Relaxed point defects in HoPdSn (P-62m)

Each is one defect in a periodic cell, named by the atoms that it adds and removes. Nearby atoms may have rearranged, and its site needn't be the most stable one. Unless it was free, the lattice is the bulk crystal's, which may come from another functional.

One Sn vacancy (Ho18Pd18Sn17), relaxed in r2SCAN:
53
Lattice="3.7321 -6.4643 7.9638 -7.4643 0 7.9638 -3.7321 -6.4643 -7.9638" pbc="T T T"
Pd -3.769 -6.464 -3.937
Sn -2.762 -8.138 -2
Sn -2.762 -4.79 -2
Sn -5.677 -6.464 -1.897
Ho -1.516 -10.286 -0.01
Ho -5.247 -9.056 0.031
Pd -3.654 -6.464 0.028
Ho -0.666 -6.464 -0.007
Ho -5.247 -3.872 0.031
Ho -1.516 -2.643 -0.01
Ho -8.147 -6.464 0.063
Sn 0.914 -11.272 2.01
Pd -3.744 -10.77 1.977
Pd -7.54 -8.669 1.994
Pd -0.001 -8.622 2
Sn -2.771 -8.133 1.994
Sn -2.771 -4.795 1.994
Pd -7.54 -4.259 1.994
Pd -0.001 -4.307 2
Pd -3.744 -2.158 1.977
Sn 0.914 -1.657 2.01
Ho -8.144 -6.464 3.932
Ho -1.539 -10.3 3.991
Ho -5.246 -9.082 3.963
Pd -3.663 -6.464 3.958
Ho -0.684 -6.464 3.978
Ho -5.246 -3.846 3.963
Ho -1.539 -2.628 3.991
Pd -7.457 -8.628 5.939
Sn -5.67 -6.464 5.88
Pd -7.457 -4.301 5.939
Sn -6.492 -11.264 5.978
Pd -3.74 -10.762 6.002
Pd -0.002 -8.632 5.98
Sn -2.76 -8.152 5.982
Sn 1.801 -6.464 5.973
Sn -2.76 -4.777 5.982
Pd -0.002 -4.296 5.98
Pd -3.74 -2.167 6.002
Sn -6.492 -1.665 5.978
Pd -3.761 -6.464 7.922
Ho -0.695 -6.464 7.947
Ho -5.259 -9.085 7.959
Pd 3.724 -6.464 7.964
Ho -5.259 -3.843 7.959
Sn -2.758 -8.119 9.936
Sn -5.664 -6.464 9.947
Sn -2.758 -4.81 9.936
Sn 1.794 -6.464 9.958
Ho -5.239 -9.078 11.942
Pd -3.728 -6.464 11.941
Ho -5.239 -3.851 11.942
Ho -0.681 -6.464 11.964
